Relaxed surfaces of CoTiTaO6 (P42nm)

Miller indices refer to the conventional cell with roughly a = 4.6 Å, c = 8.9 Å. A slab's termination, or an adsorbate's site, needn't be the most stable one. Unless it was free, the lattice is the bulk crystal's, which may come from another functional.

A (110) slab (8 Co, 48 O, 8 Ta and 8 Ti atoms), relaxed in r2SCAN+U:
72
Lattice="6.4687 0 0 0 8.8846 0 0 0 27.2038" pbc="T T F"
O 0 8.847 7.342
O 0 2.988 7.501
O 0 5.863 7.453
Ti 0 7.312 8.423
Ta 0 1.421 8.508
O 2.038 1.467 8.635
O 4.43 1.467 8.635
O 1.983 4.443 8.597
O 4.486 4.443 8.597
O 2.015 7.412 8.603
O 4.453 7.412 8.603
Co 0 4.433 8.66
Co 3.234 0.005 8.859
Ti 3.234 2.921 8.928
Ta 3.234 5.933 8.931
O 0 5.912 9.934
O 0 0.062 9.985
O 0 2.999 9.985
O 3.234 0.04 10.7
O 3.234 3.018 10.737
O 3.234 5.898 10.771
Ti 0 2.941 11.805
Ta 0 5.938 11.834
Co 0 0.019 11.853
O 1.281 7.447 11.95
O 5.188 7.447 11.95
O 1.252 1.471 11.974
O 5.216 1.471 11.974
O 1.303 4.466 11.97
Co 3.234 4.451 12.032
O 5.166 4.466 11.97
Ta 3.234 1.478 12.107
Ti 3.234 7.398 12.134
O 3.234 5.918 13.249
O 3.234 3.012 13.251
O 3.234 8.877 13.333
O 0 8.877 13.871
O 0 3.012 13.953
O 0 5.918 13.955
Ta 0 1.478 15.097
Ti 0 7.398 15.07
O 1.982 1.471 15.23
O 4.487 1.471 15.23
Co 0 4.451 15.172
O 1.932 4.466 15.234
O 4.537 4.466 15.234
O 1.953 7.447 15.254
O 4.515 7.447 15.254
Co 3.234 0.019 15.351
Ti 3.234 2.941 15.399
Ta 3.234 5.938 15.37
O 0 5.898 16.433
O 0 0.04 16.504
O 0 3.018 16.467
O 3.234 0.062 17.218
O 3.234 2.999 17.219
O 3.234 5.912 17.27
Co 0 0.005 18.345
Ti 0 2.921 18.276
Ta 0 5.933 18.273
Co 3.234 4.433 18.544
O 1.196 1.467 18.568
O 5.273 1.467 18.568
O 1.251 4.443 18.607
O 5.217 4.443 18.607
O 1.219 7.412 18.601
O 5.25 7.412 18.601
Ta 3.234 1.421 18.696
Ti 3.234 7.312 18.781
O 3.234 2.988 19.703
O 3.234 5.863 19.751
O 3.234 8.847 19.862

A (100) slab (6 Co, 36 O, 6 Ta and 6 Ti atoms), relaxed in r2SCAN+U:
54
Lattice="4.5741 0 0 0 8.8846 0 0 0 28.1742" pbc="T T F"
O 0.587 4.426 7.316
O 0.757 1.437 7.501
O 0.702 7.437 7.462
Ti 0.177 2.884 8.326
Ta 0.162 5.919 8.405
Co 0.033 8.882 8.452
O 3.626 1.475 9.188
O 3.548 4.482 9.209
O 3.582 7.406 9.204
O 1.404 3.017 9.744
O 1.331 0.006 9.779
O 1.426 5.89 9.781
Ta 2.33 1.506 10.635
Co 2.329 4.452 10.626
Ti 2.379 7.406 10.672
O 3.254 0.01 11.537
O 3.223 3.002 11.522
O 3.204 5.904 11.511
O 0.948 4.441 12.046
O 0.92 1.474 12.079
O 0.935 7.431 12.061
Co 0.035 0.005 12.944
Ti 0.043 2.946 12.943
Ta 0.043 5.923 12.947
O 3.712 1.462 13.802
O 3.691 7.442 13.822
O 3.663 4.451 13.859
O 1.376 0.009 14.315
O 1.404 3 14.353
O 1.425 5.904 14.372
Ta 2.33 1.481 15.227
Co 2.322 4.448 15.231
Ti 2.33 7.388 15.231
O 3.222 2.988 16.113
O 3.207 5.916 16.095
O 3.235 8.884 16.128
O 0.967 4.452 16.637
O 0.917 1.462 16.663
O 0.936 7.444 16.652
Co 0.042 0.009 17.548
Ti 0.092 2.964 17.502
Ta 0.043 5.948 17.539
O 3.713 1.448 18.394
O 3.618 4.448 18.395
O 3.691 7.459 18.43
O 1.261 0.04 18.965
O 1.295 2.964 18.97
O 1.339 5.918 18.986
Co 2.32 4.439 19.722
Ta 2.449 1.477 19.769
Ti 2.464 7.327 19.848
O 2.989 2.995 20.713
O 3.044 5.879 20.673
O 2.874 8.868 20.859

A (211) slab (12 Co, 72 O, 12 Ta and 12 Ti atoms), relaxed in r2SCAN+U with the first 46 atoms held:
108
Lattice="9.9929 0 0 4.1874 9.3314 0 0 0 27.9109" pbc="T T F"
Co 4.997 3.363 11.642
O 2.993 6.337 11.588
Co 12.088 8.028 11.642
O 7.023 0.407 11.707
O 10.623 4.872 11.848
O 2.026 0.651 12.14
O 5.626 5.091 12.238
Ti 7.608 2.191 12.3
Ti 4.706 6.857 12.3
O 13.788 8.554 12.351
O 3.3 3.685 12.487
O 8.791 8.816 12.818
O 8.297 3.929 12.92
Ta 10.263 1 12.97
Ta 7.36 5.666 12.97
O 6.468 7.418 13.04
O 5.896 2.53 13.115
O 11.465 7.638 13.43
O 10.892 2.793 13.581
Co 9.994 4.484 13.635
Co 7.091 9.149 13.635
O 9.116 6.194 13.7
O 8.529 1.327 13.841
O 4.12 6.437 14.133
O 3.533 1.547 14.232
Ti 2.612 3.312 14.294
O 11.694 5.009 14.345
Ti 9.702 7.978 14.294
O 1.206 0.141 14.481
O 6.698 5.271 14.811
O 6.203 0.384 14.913
Ta 5.266 2.121 14.964
O 4.375 3.873 15.033
Ta 12.356 6.787 14.964
O 7.989 8.317 15.108
O 9.371 4.093 15.424
Co 7.9 0.939 15.628
Co 4.997 5.605 15.628
O 12.986 8.579 15.575
O 7.023 2.649 15.694
O 10.623 7.114 15.835
O 2.026 2.893 16.126
O 5.626 7.333 16.225
O 9.6 1.464 16.338
Ti 7.608 4.433 16.287
Ti 4.706 9.099 16.287
O 13.286 8.739 7.5
O 5.914 3.285 7.888
O 4.141 6.214 7.99
O 6.356 7.838 8.109
Ti 4.946 4.784 8.604
Ta 4.657 8.003 8.72
Ti 11.983 9.285 8.655
O 8.401 1.739 8.794
O 8.825 6.715 8.837
O 6.028 0.123 9.099
Ta 7.383 3.39 9.079
O 6.674 5.26 9.103
O 0.978 0.602 9.416
O 9.196 3.969 9.44
O 11.48 5.433 9.471
Co 10.045 2.224 9.679
Co 7.16 6.986 9.658
O 12.805 8.38 9.94
O 4.152 4.194 10.123
Ti 9.708 5.851 10.062
O 1.753 2.774 10.222
O 7.684 8.738 10.203
O 5.336 7.207 10.401
Ti 2.579 1.057 10.475
O 6.683 3.006 10.743
O 4.372 1.654 10.932
Ta 9.483 9.155 10.904
Ta 2.245 4.627 10.988
O 10.412 7.475 10.96
O 8.022 6.095 11.127
O 9.385 1.862 11.365
O 3.308 5.916 16.488
O 4.613 1.759 16.762
O 8.282 6.146 16.944
O 2.257 0.337 16.972
Ta 10.303 3.119 17.111
O 5.863 4.835 17.119
Ta 7.287 7.9 17.184
O 7.324 0.56 17.393
Co 10.029 6.715 17.515
Co 2.921 2.047 17.631
O 10.837 5.003 17.682
O 9.122 8.326 17.705
O 8.454 3.588 17.863
O 4.055 8.663 18.069
Ti 2.565 5.608 18.158
Ti 5.357 0.784 18.406
O 3.458 3.82 18.442
O 11.641 7.188 18.424
O 1.231 2.339 18.465
O 6.498 7.503 18.794
Ta 5.307 4.463 18.858
O 3.744 1.131 19.016
O 6.003 2.637 18.972
Ta 12.297 9.265 19.122
O 4.181 6.067 19.241
Co 7.671 3.149 19.449
Co 4.79 7.774 19.446
O 8.617 1.669 19.669
O 6.356 0.031 19.783
O 6.767 4.738 19.961
O 13.355 8.312 20.391

A (101) slab (6 Co, 36 O, 6 Ta and 6 Ti atoms), relaxed in r2SCAN+U with the first 18 atoms held:
54
Lattice="4.5741 0 0 0 9.9929 0 0 0 26.016" pbc="T T F"
O 0.92 2.281 11.517
O 1.368 7.277 11.517
Ti 0 0.518 11.644
Ti 2.287 5.515 11.644
O 3.163 3.802 11.747
O 3.698 8.798 11.747
O 0.895 4.929 12.907
O 1.392 9.925 12.907
Ta 0 3.173 13.01
Ta 2.287 8.169 13.01
O 3.655 1.439 13.152
O 3.207 6.436 13.152
O 1.411 2.51 14.256
O 0.876 7.507 14.256
Co 2.287 0.81 14.366
Co 0 5.807 14.366
O 3.679 4.109 14.499
O 3.182 9.106 14.499
O 3.4 1.209 7.429
O 0.561 4.111 7.384
O 3.462 6.206 7.429
O 1.726 9.107 7.384
Ti 4.392 2.575 8.028
Ti 2.469 7.571 8.028
Ta 2.295 0.31 8.815
Ta 4.567 5.306 8.815
O 1.283 1.994 8.931
O 1.004 6.99 8.931
O 3.444 3.677 9.14
O 3.417 8.673 9.14
O 1.31 4.606 10.14
O 0.977 9.602 10.14
O 3.286 1.253 10.252
Co 2.227 2.933 10.349
O 3.575 6.249 10.252
Co 0.06 7.929 10.349
O 0.919 0.151 15.569
O 1.368 5.147 15.569
Ti 2.296 3.451 15.714
Ti 4.565 8.448 15.714
O 3.161 1.708 15.81
O 3.7 6.704 15.81
O 0.972 2.79 16.987
O 1.315 7.787 16.987
O 3.28 4.324 17.166
O 3.581 9.321 17.166
Ta 4.554 1.069 17.284
Ta 2.307 6.066 17.284
Co 0.042 3.727 18.199
Co 2.245 8.724 18.199
O 1.294 0.233 18.341
O 0.993 5.23 18.341
O 3.785 2.111 18.606
O 3.076 7.107 18.606
